Relaxed structures from a DFT study of a neutral Zn atom on Ga's site in clean GaAs(111)B-2×2

They can include metastable forms and reference structures, such as a clean host or a free molecule. Learned potentials proposed many of the starting structures, and made any amorphous part.

A slab (As72Ga59H18Zn), relaxed in r2SCAN+rVV10 with the first 45 atoms held:
150
Lattice="13.834 0 0 6.917 11.9806 0 0 0 32.5" pbc="T T F"
H 12.394 0.087 6
H 0.795 1.204 6
H 7.562 2.704 6
H 5.477 4.08 6
H 7.712 5.197 6
H 14.479 6.697 6
H 12.394 8.073 6
H 14.628 9.191 6
H 7.562 10.691 6
As 0 0 6.51
As 6.917 3.994 6.51
As 13.834 7.987 6.51
H 6.917 0 7.4
H 3.458 1.997 7.4
H 10.375 1.997 7.4
H 13.834 3.994 7.4
H 3.459 5.99 7.4
H 10.376 5.99 7.4
H 6.917 7.987 7.4
H 10.376 9.984 7.4
H 17.293 9.984 7.4
Ga 0 0 8.97
Ga 6.917 0 8.97
Ga 3.458 1.997 8.97
Ga 10.375 1.997 8.97
Ga 6.917 3.994 8.97
Ga 13.834 3.994 8.97
Ga 3.459 5.99 8.97
Ga 10.376 5.99 8.97
Ga 6.917 7.987 8.97
Ga 13.834 7.987 8.97
Ga 10.376 9.984 8.97
Ga 17.293 9.984 8.97
As 2.306 0 9.785
As 9.223 0 9.785
As 5.764 1.997 9.785
As 12.681 1.997 9.785
As 2.306 3.994 9.785
As 9.223 3.994 9.785
As 5.764 5.99 9.785
As 12.681 5.99 9.785
As 9.223 7.987 9.785
As 16.14 7.987 9.785
As 5.764 9.984 9.785
As 12.681 9.984 9.785
Ga 2.282 -0.001 12.243
Ga 5.782 2.011 12.23
Ga 12.7 1.981 12.23
Ga 9.199 3.992 12.242
Ga 16.13 3.992 12.204
Ga 5.783 5.974 12.231
Ga 12.699 6.004 12.23
Ga 9.215 7.985 12.205
Ga 16.116 7.986 12.243
Ga 5.783 9.996 12.23
Ga 12.701 9.97 12.23
Ga 16.132 11.979 12.205
As 4.616 0 13.019
As 4.601 3.994 13.012
As 11.533 3.994 13.017
As 4.616 7.987 13.019
As 11.522 7.989 13.012
As 18.439 11.979 13.012
As 8.073 1.987 13.069
As 14.99 2.006 13.072
As 8.073 6 13.072
As 14.99 5.981 13.071
As 8.073 9.974 13.071
As 14.991 9.993 13.073
Ga 4.614 3.989 15.432
Ga 11.532 7.984 15.432
Ga 18.449 11.977 15.432
Ga 8.07 1.989 15.518
Ga 14.985 2.002 15.522
Ga 11.537 3.991 15.484
Ga 8.071 5.99 15.522
Ga 14.985 5.979 15.52
Ga 4.625 7.983 15.486
Ga 8.068 9.971 15.52
Ga 14.985 9.989 15.522
Ga 11.541 11.978 15.486
As 13.808 -0.001 16.297
As 3.476 2.014 16.289
As 10.394 1.976 16.282
As 6.885 3.993 16.294
As 3.476 5.972 16.287
As 10.396 6.013 16.285
As 13.809 7.986 16.298
As 10.392 9.965 16.287
As 17.31 10.002 16.288
As 6.914 0.002 16.37
As 13.827 3.994 16.37
As 6.914 7.985 16.371
Ga 13.775 0.003 18.737
Ga 3.505 2.036 18.733
Ga 10.399 1.966 18.725
Ga 6.89 3.983 18.736
Ga 3.506 5.935 18.731
Ga 10.401 6.006 18.729
Ga 13.776 7.972 18.74
Ga 10.407 9.919 18.731
Ga 17.323 10.033 18.731
Ga 6.921 0.001 18.843
Ga 13.828 3.989 18.843
Ga 6.924 7.972 18.844
As 9.223 3.995 19.347
As 16.143 7.986 19.324
As 9.224 11.978 19.325
As 2.32 3.992 19.645
As 9.239 0.009 19.657
As 5.764 2.012 19.675
As 12.667 1.989 19.668
As 5.766 5.972 19.67
As 12.669 5.998 19.675
As 9.239 7.977 19.66
As 12.677 9.973 19.655
As 19.593 9.994 19.658
Zn 9.233 3.981 21.68
Ga 16.149 7.978 21.692
Ga 9.229 11.969 21.693
Ga 2.507 3.981 22.133
Ga 12.593 9.803 22.14
Ga 19.504 10.148 22.142
Ga 9.385 0.02 22.158
Ga 12.585 1.867 22.165
Ga 5.712 2.138 22.177
Ga 5.721 5.826 22.169
Ga 12.586 6.107 22.177
Ga 9.389 7.942 22.162
As 1.205 1.913 22.692
As 8.127 2.093 22.704
As 11.419 3.993 22.708
As 8.134 5.881 22.709
As 15.042 6.061 22.698
As 18.364 7.987 22.701
As 15.035 9.899 22.693
As 8.112 10.055 22.698
As 11.441 11.969 22.701
As 11.521 0.01 23.314
As 4.616 3.993 23.316
As 11.524 7.982 23.317
As 1.599 1.241 25.015
As 8.51 2.742 25.037
As 10.663 3.985 25.039
As 8.511 5.227 25.042
As 15.44 6.738 25.017
As 17.58 7.997 25.019
As 15.42 9.22 25.015
As 8.494 10.739 25.017
As 10.655 11.963 25.019

A slab (As72Ga59H18Zn, net moment 1 μB), relaxed in r2SCAN+rVV10 with the first 45 atoms held:
150
Lattice="13.834 0 0 6.917 11.9806 0 0 0 32.5" pbc="T T F"
H 12.394 0.087 6
H 0.795 1.204 6
H 7.562 2.704 6
H 5.477 4.08 6
H 7.712 5.197 6
H 14.479 6.697 6
H 12.394 8.073 6
H 14.628 9.191 6
H 7.562 10.691 6
As 0 0 6.51
As 6.917 3.994 6.51
As 13.834 7.987 6.51
H 6.917 0 7.4
H 3.458 1.997 7.4
H 10.375 1.997 7.4
H 13.834 3.994 7.4
H 3.459 5.99 7.4
H 10.376 5.99 7.4
H 6.917 7.987 7.4
H 10.376 9.984 7.4
H 17.293 9.984 7.4
Ga 0 0 8.97
Ga 6.917 0 8.97
Ga 3.458 1.997 8.97
Ga 10.375 1.997 8.97
Ga 6.917 3.994 8.97
Ga 13.834 3.994 8.97
Ga 3.459 5.99 8.97
Ga 10.376 5.99 8.97
Ga 6.917 7.987 8.97
Ga 13.834 7.987 8.97
Ga 10.376 9.984 8.97
Ga 17.293 9.984 8.97
As 2.306 0 9.785
As 9.223 0 9.785
As 5.764 1.997 9.785
As 12.681 1.997 9.785
As 2.306 3.994 9.785
As 9.223 3.994 9.785
As 5.764 5.99 9.785
As 12.681 5.99 9.785
As 9.223 7.987 9.785
As 16.14 7.987 9.785
As 5.764 9.984 9.785
As 12.681 9.984 9.785
Ga 2.281 0 12.242
Ga 9.215 0 12.204
Ga 5.781 2.012 12.231
Ga 12.697 1.983 12.23
Ga 9.196 3.995 12.241
Ga 16.132 3.994 12.205
Ga 5.782 5.977 12.231
Ga 12.698 6.006 12.23
Ga 9.215 7.987 12.205
Ga 16.117 7.986 12.241
Ga 5.781 10 12.23
Ga 12.699 9.969 12.23
As 4.615 0 13.015
As 11.52 0.001 13.013
As 4.604 3.994 13.015
As 11.53 3.994 13.014
As 4.616 7.987 13.018
As 11.521 7.987 13.013
As 8.073 1.987 13.067
As 14.99 2.006 13.067
As 8.073 6.001 13.07
As 14.99 5.98 13.067
As 8.073 9.973 13.067
As 14.992 9.992 13.066
Ga 11.527 0.001 15.434
Ga 4.614 3.998 15.438
Ga 11.53 7.987 15.434
Ga 8.066 1.991 15.515
Ga 14.981 2.003 15.516
Ga 11.531 3.996 15.479
Ga 8.065 6.001 15.519
Ga 14.984 5.984 15.515
Ga 4.624 7.988 15.485
Ga 8.066 9.976 15.516
Ga 14.989 9.986 15.513
Ga 11.538 11.979 15.482
As 3.475 2.015 16.276
As 10.39 1.981 16.28
As 6.894 3.993 16.291
As 3.473 5.975 16.282
As 10.391 6.011 16.283
As 13.811 7.986 16.289
As 10.391 9.965 16.278
As 17.312 10.002 16.283
As 20.725 11.979 16.287
As 13.824 3.995 16.352
As 6.914 7.988 16.37
As 13.833 11.976 16.352
Ga 3.487 2.038 18.719
Ga 10.401 1.956 18.722
Ga 6.859 4.024 18.733
Ga 3.516 5.959 18.727
Ga 10.405 6.045 18.726
Ga 13.784 7.984 18.729
Ga 10.404 9.929 18.719
Ga 17.333 10.033 18.726
Ga 20.687 11.973 18.725
Ga 13.814 3.995 18.818
Ga 6.907 7.974 18.845
Ga 13.842 11.966 18.817
As 9.224 4.001 19.327
As 16.146 7.992 19.327
As 9.221 11.976 19.311
As 9.239 0.001 19.641
As 5.771 2.001 19.609
As 12.673 1.984 19.638
As 2.309 4.001 19.6
As 12.674 9.97 19.638
As 5.756 5.975 19.685
As 12.676 6.004 19.651
As 9.234 7.989 19.654
As 19.596 9.992 19.664
Ga 9.239 4.037 21.694
Ga 16.17 8.022 21.695
Ga 9.215 11.967 21.675
Ga 9.417 0.012 22.131
Ga 12.571 1.846 22.119
Ga 5.727 2.047 22.091
Ga 2.368 3.987 22.085
Ga 12.595 6.163 22.138
Ga 9.439 7.98 22.148
Ga 12.605 9.814 22.119
Zn 5.79 6.036 22.177
Ga 19.485 10.166 22.155
As 1.175 1.899 22.684
As 8.145 2.094 22.695
As 11.463 4 22.689
As 8.164 5.934 22.74
As 15.035 6.103 22.695
As 18.349 8.04 22.743
As 15.026 9.931 22.687
As 8.112 10.055 22.697
As 11.432 11.95 22.686
As 4.634 4.033 22.893
As 11.527 0.033 23.316
As 11.556 8.003 23.316
As 3.748 0.01 25.008
As 1.593 1.254 25.006
As 8.537 2.759 25.019
As 10.719 3.95 25.016
As 8.606 5.247 25.037
As 15.413 6.777 25.02
As 17.533 8.081 25.04
As 15.353 9.263 25.013
As 8.514 10.752 25.011

A slab (As72Ga59H18Zn), relaxed in r2SCAN+rVV10 with the first 45 atoms held:
150
Lattice="13.834 0 0 6.917 11.9806 0 0 0 32.5" pbc="T T F"
H 12.394 0.087 6
H 0.795 1.204 6
H 7.562 2.704 6
H 5.477 4.08 6
H 7.712 5.197 6
H 14.479 6.697 6
H 12.394 8.073 6
H 14.628 9.191 6
H 7.562 10.691 6
As 0 0 6.51
As 6.917 3.994 6.51
As 13.834 7.987 6.51
H 6.917 0 7.4
H 3.458 1.997 7.4
H 10.375 1.997 7.4
H 13.834 3.994 7.4
H 3.459 5.99 7.4
H 10.376 5.99 7.4
H 6.917 7.987 7.4
H 10.376 9.984 7.4
H 17.293 9.984 7.4
Ga 0 0 8.97
Ga 6.917 0 8.97
Ga 3.458 1.997 8.97
Ga 10.375 1.997 8.97
Ga 6.917 3.994 8.97
Ga 13.834 3.994 8.97
Ga 3.459 5.99 8.97
Ga 10.376 5.99 8.97
Ga 6.917 7.987 8.97
Ga 13.834 7.987 8.97
Ga 10.376 9.984 8.97
Ga 17.293 9.984 8.97
As 2.306 0 9.785
As 9.223 0 9.785
As 5.764 1.997 9.785
As 12.681 1.997 9.785
As 2.306 3.994 9.785
As 9.223 3.994 9.785
As 5.764 5.99 9.785
As 12.681 5.99 9.785
As 9.223 7.987 9.785
As 16.14 7.987 9.785
As 5.764 9.984 9.785
As 12.681 9.984 9.785
Ga 2.283 -0.001 12.243
Ga 5.783 2.013 12.23
Ga 12.699 1.981 12.231
Ga 9.197 3.993 12.241
Ga 16.131 3.991 12.203
Ga 5.785 5.971 12.231
Ga 12.699 6.004 12.231
Ga 9.216 7.985 12.203
Ga 16.117 7.985 12.244
Ga 5.783 9.996 12.231
Ga 12.7 9.969 12.231
Ga 16.133 11.979 12.203
As 4.616 0.002 13.021
As 11.52 0 13.017
As 4.598 3.994 13.013
As 11.532 3.994 13.019
As 4.616 7.986 13.021
As 11.521 7.988 13.017
As 8.075 1.984 13.065
As 14.99 2.006 13.074
As 8.076 6.004 13.069
As 14.99 5.98 13.073
As 8.073 9.973 13.072
As 14.99 9.994 13.073
Ga 11.528 0.002 15.438
Ga 4.645 3.987 15.432
Ga 11.529 7.977 15.439
Ga 4.625 0.001 15.489
Ga 1.16 2.001 15.524
Ga 8.053 2.014 15.512
Ga 11.536 3.991 15.486
Ga 8.056 5.966 15.517
Ga 14.995 5.978 15.522
Ga 4.627 7.978 15.49
Ga 8.065 9.964 15.522
Ga 14.982 9.996 15.523
As 13.808 -0.001 16.295
As 3.481 2.021 16.296
As 10.383 1.983 16.288
As 6.889 3.996 16.321
As 3.482 5.966 16.293
As 10.386 6.007 16.291
As 13.81 7.988 16.295
As 10.392 9.966 16.286
As 17.308 10.003 16.286
As 6.914 0.012 16.374
As 13.83 3.994 16.37
As 6.915 7.977 16.375
Ga 3.515 2.021 18.744
Ga 10.41 1.974 18.733
Zn 6.847 3.984 18.733
Ga 3.519 5.941 18.74
Ga 10.416 5.998 18.739
Ga 13.785 7.982 18.733
Ga 10.408 9.919 18.728
Ga 17.323 10.033 18.727
Ga 20.697 11.971 18.733
Ga 6.899 0.014 18.849
Ga 13.844 3.987 18.841
Ga 6.902 7.961 18.851
As 9.197 3.996 19.311
As 16.143 7.99 19.329
As 9.219 11.969 19.328
As 9.232 0.014 19.641
As 2.329 3.99 19.645
As 9.235 7.973 19.642
As 5.761 2.022 19.666
As 12.68 1.984 19.656
As 5.765 5.969 19.668
As 12.687 6.003 19.66
As 12.676 9.971 19.654
As 19.587 9.997 19.658
Ga 9.236 3.99 21.667
Ga 16.145 7.989 21.696
Ga 9.227 11.97 21.696
Ga 9.406 0.007 22.128
Ga 12.594 1.834 22.14
Ga 5.663 2.148 22.124
Ga 2.502 3.988 22.132
Ga 5.667 5.828 22.127
Ga 12.594 6.145 22.144
Ga 9.407 7.97 22.129
Ga 12.585 9.817 22.138
Ga 19.501 10.141 22.141
As 1.202 1.914 22.699
As 8.113 2.079 22.691
As 11.444 3.99 22.705
As 8.115 5.901 22.695
As 15.037 6.065 22.702
As 18.355 7.988 22.718
As 15.028 9.911 22.694
As 8.11 10.049 22.695
As 11.438 11.973 22.718
As 11.523 0.002 23.312
As 4.614 3.991 23.317
As 11.524 7.983 23.312
As 1.581 1.227 25.02
As 8.512 2.747 25.014
As 10.663 3.988 25.024
As 8.513 5.229 25.016
As 15.417 6.752 25.021
As 17.56 8.008 25.033
As 15.403 9.236 25.017
As 8.482 10.724 25.018
As 10.64 11.952 25.032

A slab (As72Ga59H18Zn), relaxed in r2SCAN+rVV10 with the first 45 atoms held:
150
Lattice="13.834 0 0 6.917 11.9806 0 0 0 32.5" pbc="T T F"
H 12.394 0.087 6
H 0.795 1.204 6
H 7.562 2.704 6
H 5.477 4.08 6
H 7.712 5.197 6
H 14.479 6.697 6
H 12.394 8.073 6
H 14.628 9.191 6
H 7.562 10.691 6
As 0 0 6.51
As 6.917 3.994 6.51
As 13.834 7.987 6.51
H 6.917 0 7.4
H 3.458 1.997 7.4
H 10.375 1.997 7.4
H 13.834 3.994 7.4
H 3.459 5.99 7.4
H 10.376 5.99 7.4
H 6.917 7.987 7.4
H 10.376 9.984 7.4
H 17.293 9.984 7.4
Ga 0 0 8.97
Ga 6.917 0 8.97
Ga 3.458 1.997 8.97
Ga 10.375 1.997 8.97
Ga 6.917 3.994 8.97
Ga 13.834 3.994 8.97
Ga 3.459 5.99 8.97
Ga 10.376 5.99 8.97
Ga 6.917 7.987 8.97
Ga 13.834 7.987 8.97
Ga 10.376 9.984 8.97
Ga 17.293 9.984 8.97
As 2.306 0 9.785
As 9.223 0 9.785
As 5.764 1.997 9.785
As 12.681 1.997 9.785
As 2.306 3.994 9.785
As 9.223 3.994 9.785
As 5.764 5.99 9.785
As 12.681 5.99 9.785
As 9.223 7.987 9.785
As 16.14 7.987 9.785
As 5.764 9.984 9.785
As 12.681 9.984 9.785
Ga 2.285 0.001 12.244
Ga 9.212 0.003 12.205
Ga 5.767 2.037 12.227
Ga 12.709 1.978 12.232
Ga 2.332 3.987 12.201
Ga 9.196 3.992 12.244
Ga 5.77 5.943 12.228
Ga 12.708 6.001 12.231
Ga 9.212 7.976 12.206
Ga 16.121 7.979 12.244
Ga 5.78 9.988 12.231
Ga 12.697 9.973 12.231
As 4.617 0.01 13.024
As 11.52 0 13.016
As 4.601 3.997 13.044
As 11.533 3.993 13.019
As 4.618 7.978 13.024
As 11.521 7.988 13.015
As 1.161 2.012 13.078
As 8.063 1.991 13.075
As 8.066 5.998 13.078
As 14.996 5.974 13.075
As 8.073 9.973 13.071
As 14.989 9.995 13.071
Zn 4.619 3.982 15.431
Ga 11.537 7.98 15.434
Ga 18.448 11.97 15.435
Ga 4.603 0.012 15.493
Ga 1.175 1.981 15.532
Ga 8.065 2.011 15.526
Ga 11.552 3.985 15.485
Ga 8.074 5.964 15.532
Ga 15.012 5.981 15.527
Ga 4.608 7.961 15.494
Ga 8.067 9.96 15.519
Ga 14.982 9.993 15.518
As 3.481 2.034 16.281
As 10.395 1.976 16.285
As 6.872 3.999 16.29
As 3.484 5.955 16.284
As 10.403 6.008 16.287
As 13.81 7.991 16.295
As 10.393 9.962 16.285
As 17.305 10.002 16.287
As 20.72 11.971 16.296
As 6.906 0.012 16.364
As 13.841 3.99 16.364
As 6.91 7.975 16.365
Ga 10.416 1.945 18.725
Ga 3.487 2.026 18.7
Ga 6.877 3.988 18.706
Ga 3.491 5.944 18.705
Ga 10.416 6.029 18.726
Ga 13.781 7.984 18.732
Ga 10.409 9.928 18.724
Ga 17.325 10.026 18.727
Ga 20.697 11.969 18.733
Ga 6.915 0.001 18.832
Ga 13.843 3.987 18.832
Ga 6.915 7.974 18.833
As 9.233 3.989 19.335
As 16.141 7.987 19.336
As 9.224 11.97 19.335
As 9.236 0 19.646
As 5.757 2.012 19.646
As 2.329 3.988 19.64
As 5.759 5.969 19.65
As 9.238 7.979 19.646
As 12.682 1.982 19.656
As 12.683 5.997 19.658
As 12.677 9.973 19.655
As 19.592 9.987 19.658
Ga 9.234 3.991 21.698
Ga 16.141 7.987 21.699
Ga 9.223 11.971 21.698
Ga 12.594 1.83 22.141
Ga 5.674 2.156 22.128
Ga 2.499 3.988 22.124
Ga 5.674 5.821 22.131
Ga 12.595 6.147 22.143
Ga 9.413 7.98 22.134
Ga 12.59 9.819 22.14
Ga 19.507 10.138 22.143
Ga 16.33 11.978 22.134
As 1.202 1.916 22.701
As 8.117 2.07 22.698
As 11.449 3.989 22.709
As 8.117 5.909 22.701
As 15.037 6.061 22.701
As 18.361 7.98 22.704
As 15.032 9.907 22.706
As 8.116 10.051 22.706
As 11.444 11.978 22.701
As 4.613 3.988 23.311
As 11.53 7.983 23.315
As 18.446 11.976 23.314
As 1.594 1.237 25.02
As 8.509 2.746 25.019
As 10.66 3.987 25.026
As 8.51 5.229 25.02
As 15.427 6.74 25.021
As 17.577 7.981 25.023
As 15.427 9.224 25.024
As 8.51 10.734 25.024
As 10.661 11.975 25.02

A slab (As72Ga59H18Zn), relaxed in r2SCAN+rVV10 with the first 45 atoms held:
150
Lattice="13.834 0 0 6.917 11.9806 0 0 0 32.5" pbc="T T F"
H 12.394 0.087 6
H 0.795 1.204 6
H 7.562 2.704 6
H 5.477 4.08 6
H 7.712 5.197 6
H 14.479 6.697 6
H 12.394 8.073 6
H 14.628 9.191 6
H 7.562 10.691 6
As 0 0 6.51
As 6.917 3.994 6.51
As 13.834 7.987 6.51
H 6.917 0 7.4
H 3.458 1.997 7.4
H 10.375 1.997 7.4
H 13.834 3.994 7.4
H 3.459 5.99 7.4
H 10.376 5.99 7.4
H 6.917 7.987 7.4
H 10.376 9.984 7.4
H 17.293 9.984 7.4
Ga 0 0 8.97
Ga 6.917 0 8.97
Ga 3.458 1.997 8.97
Ga 10.375 1.997 8.97
Ga 6.917 3.994 8.97
Ga 13.834 3.994 8.97
Ga 3.459 5.99 8.97
Ga 10.376 5.99 8.97
Ga 6.917 7.987 8.97
Ga 13.834 7.987 8.97
Ga 10.376 9.984 8.97
Ga 17.293 9.984 8.97
As 2.306 0 9.785
As 9.223 0 9.785
As 5.764 1.997 9.785
As 12.681 1.997 9.785
As 2.306 3.994 9.785
As 9.223 3.994 9.785
As 5.764 5.99 9.785
As 12.681 5.99 9.785
As 9.223 7.987 9.785
As 16.14 7.987 9.785
As 5.764 9.984 9.785
As 12.681 9.984 9.785
Ga 2.283 -0.001 12.24
Ga 5.782 2.011 12.231
Ga 12.7 1.979 12.232
Ga 9.2 3.991 12.24
Ga 16.133 3.992 12.205
Ga 5.784 5.975 12.23
Ga 12.699 6.004 12.231
Ga 9.213 7.985 12.204
Ga 16.116 7.985 12.24
Ga 5.784 9.994 12.23
Ga 12.699 9.967 12.231
Ga 16.134 11.978 12.206
As 4.616 0 13.021
As 11.521 -0.001 13.019
As 4.604 3.994 13.018
As 11.532 3.994 13.02
As 4.611 7.987 13.013
As 11.52 7.987 13.018
As 8.073 1.987 13.072
As 14.991 2.006 13.074
As 8.075 5.996 13.067
As 14.99 5.98 13.072
As 8.076 9.978 13.066
As 14.99 9.993 13.074
Ga 4.616 3.993 15.441
Ga 11.528 7.983 15.441
Ga 18.452 11.971 15.441
Ga 8.065 1.992 15.521
Ga 14.982 1.992 15.524
Ga 11.536 3.996 15.487
Ga 8.052 6.022 15.514
Ga 14.994 5.978 15.522
Ga 4.655 7.98 15.478
Ga 8.055 9.942 15.513
Ga 14.994 9.986 15.524
Ga 11.537 11.969 15.488
As 3.475 2.013 16.287
As 10.391 1.98 16.285
As 6.893 4.004 16.301
As 3.481 5.978 16.292
As 10.382 6.012 16.292
As 13.81 7.986 16.297
As 10.384 9.963 16.292
As 17.316 9.994 16.292
As 20.728 11.97 16.301
As 6.913 0.001 16.37
As 13.828 3.993 16.37
As 6.909 7.989 16.394
Ga 10.408 1.95 18.726
Ga 3.489 2.025 18.73
Ga 6.844 4.005 18.744
Ga 3.519 5.919 18.74
Ga 10.406 6.056 18.738
Ga 13.793 7.979 18.736
Ga 10.416 9.9 18.74
Ga 17.352 10.027 18.738
Ga 20.683 11.956 18.744
Ga 13.833 3.985 18.84
Zn 6.921 7.98 18.838
Ga 13.839 11.975 18.84
As 9.219 4.002 19.321
As 16.156 7.98 19.321
As 9.222 11.964 19.321
As 9.239 0.003 19.646
As 2.315 3.983 19.647
As 9.219 7.989 19.648
As 5.758 2.004 19.657
As 12.672 1.986 19.656
As 5.767 5.997 19.658
As 12.679 6 19.658
As 5.766 9.981 19.663
As 12.688 9.972 19.657
Ga 9.222 3.999 21.688
Ga 16.157 7.982 21.689
Ga 9.222 11.964 21.688
Ga 12.587 1.829 22.142
Ga 5.668 2.152 22.142
Ga 2.496 3.98 22.135
Ga 5.663 5.798 22.112
Ga 12.595 6.151 22.143
Ga 9.439 7.979 22.105
Ga 12.599 9.812 22.142
Ga 19.499 10.156 22.119
Ga 16.333 11.979 22.135
As 1.198 1.909 22.694
As 8.115 2.072 22.694
As 11.442 3.992 22.697
As 8.113 5.917 22.692
As 15.039 6.062 22.694
As 18.372 7.98 22.698
As 15.041 9.902 22.695
As 8.114 10.045 22.695
As 11.442 11.971 22.698
As 11.525 0.002 23.329
As 4.606 3.983 23.329
As 11.536 7.985 23.329
As 1.589 1.232 25.014
As 8.506 2.749 25.013
As 10.657 3.991 25.015
As 8.507 5.232 25.009
As 15.429 6.74 25.014
As 17.58 7.98 25.014
As 15.432 9.223 25.014
As 8.508 10.73 25.011
As 10.657 11.973 25.016

A slab (As72Ga59H18Zn), relaxed in r2SCAN+rVV10 with the first 45 atoms held:
150
Lattice="13.834 0 0 6.917 11.9806 0 0 0 32.5" pbc="T T F"
H 12.394 0.087 6
H 0.795 1.204 6
H 7.562 2.704 6
H 5.477 4.08 6
H 7.712 5.197 6
H 14.479 6.697 6
H 12.394 8.073 6
H 14.628 9.191 6
H 7.562 10.691 6
As 0 0 6.51
As 6.917 3.994 6.51
As 13.834 7.987 6.51
H 6.917 0 7.4
H 3.458 1.997 7.4
H 10.375 1.997 7.4
H 13.834 3.994 7.4
H 3.459 5.99 7.4
H 10.376 5.99 7.4
H 6.917 7.987 7.4
H 10.376 9.984 7.4
H 17.293 9.984 7.4
Ga 0 0 8.97
Ga 6.917 0 8.97
Ga 3.458 1.997 8.97
Ga 10.375 1.997 8.97
Ga 6.917 3.994 8.97
Ga 13.834 3.994 8.97
Ga 3.459 5.99 8.97
Ga 10.376 5.99 8.97
Ga 6.917 7.987 8.97
Ga 13.834 7.987 8.97
Ga 10.376 9.984 8.97
Ga 17.293 9.984 8.97
As 2.306 0 9.785
As 9.223 0 9.785
As 5.764 1.997 9.785
As 12.681 1.997 9.785
As 2.306 3.994 9.785
As 9.223 3.994 9.785
As 5.764 5.99 9.785
As 12.681 5.99 9.785
As 9.223 7.987 9.785
As 16.14 7.987 9.785
As 5.764 9.984 9.785
As 12.681 9.984 9.785
Ga 9.213 0.004 12.205
Ga 5.785 2.013 12.231
Ga 12.696 1.986 12.231
Ga 2.308 3.99 12.205
Ga 9.184 4.02 12.238
Ga 5.817 5.969 12.228
Ga 12.696 6.003 12.232
Ga 9.202 7.953 12.201
Ga 16.126 7.983 12.244
Ga 5.786 9.99 12.232
Ga 12.697 9.959 12.231
Ga 9.197 11.969 12.243
As 4.616 -0.001 13.019
As 11.52 0.002 13.015
As 4.609 4 13.023
As 11.523 3.998 13.023
As 4.623 7.98 13.025
As 11.513 7.986 13.022
As 8.074 1.998 13.074
As 14.989 2.006 13.071
As 8.073 6.002 13.102
As 14.991 5.98 13.071
As 8.075 9.964 13.076
As 14.991 9.995 13.071
Ga 11.528 0.002 15.435
Ga 4.637 3.968 15.448
Ga 11.539 7.953 15.447
Ga 8.048 2.002 15.526
Ga 14.984 1.995 15.517
Ga 11.536 4.016 15.492
Zn 8.07 5.991 15.522
Ga 14.998 5.975 15.519
Ga 4.65 7.986 15.495
Ga 8.053 9.951 15.528
Ga 14.99 9.987 15.517
Ga 11.538 11.964 15.484
As 13.804 0.001 16.294
As 3.467 2.004 16.285
As 10.385 1.99 16.28
As 6.897 4.012 16.293
As 3.488 5.967 16.28
As 10.374 6.013 16.283
As 13.822 7.989 16.293
As 10.39 9.952 16.28
As 17.309 10.006 16.286
As 13.833 3.992 16.367
As 6.92 7.973 16.374
As 13.829 11.978 16.367
Ga 3.493 2.032 18.725
Ga 10.407 1.952 18.718
Ga 6.855 3.975 18.707
Ga 3.503 5.936 18.72
Ga 10.427 6.033 18.7
Ga 13.785 7.979 18.73
Ga 10.408 9.921 18.719
Ga 17.329 10.03 18.725
Ga 20.693 11.975 18.731
Ga 13.839 3.991 18.835
Ga 6.911 7.992 18.817
Ga 13.831 11.975 18.835
As 9.222 3.998 19.317
As 16.149 7.983 19.324
As 9.223 11.971 19.323
As 9.237 0.002 19.644
As 2.326 3.989 19.644
As 9.235 7.976 19.64
As 5.757 2.001 19.665
As 12.675 1.986 19.653
As 5.769 5.975 19.652
As 12.683 5.998 19.663
As 12.676 9.967 19.653
As 19.591 9.997 19.667
Ga 9.226 3.991 21.682
Ga 16.147 7.984 21.69
Ga 9.224 11.973 21.69
Ga 12.589 1.832 22.138
Ga 5.669 2.153 22.144
Ga 2.501 3.988 22.131
Ga 5.674 5.82 22.132
Ga 12.596 6.149 22.143
Ga 9.415 7.979 22.123
Ga 12.59 9.815 22.138
Ga 19.505 10.145 22.145
Ga 16.33 11.979 22.131
As 1.2 1.917 22.694
As 8.115 2.071 22.694
As 11.442 3.991 22.697
As 8.116 5.91 22.695
As 15.039 6.061 22.699
As 18.364 7.982 22.7
As 15.035 9.904 22.696
As 8.116 10.052 22.697
As 11.442 11.974 22.701
As 11.526 0.002 23.319
As 4.613 3.992 23.32
As 11.527 7.982 23.315
As 1.59 1.238 25.013
As 8.509 2.748 25.013
As 10.659 3.988 25.015
As 8.51 5.231 25.013
As 15.431 6.74 25.017
As 17.58 7.984 25.018
As 15.428 9.224 25.015
As 8.504 10.734 25.015
As 10.655 11.973 25.018
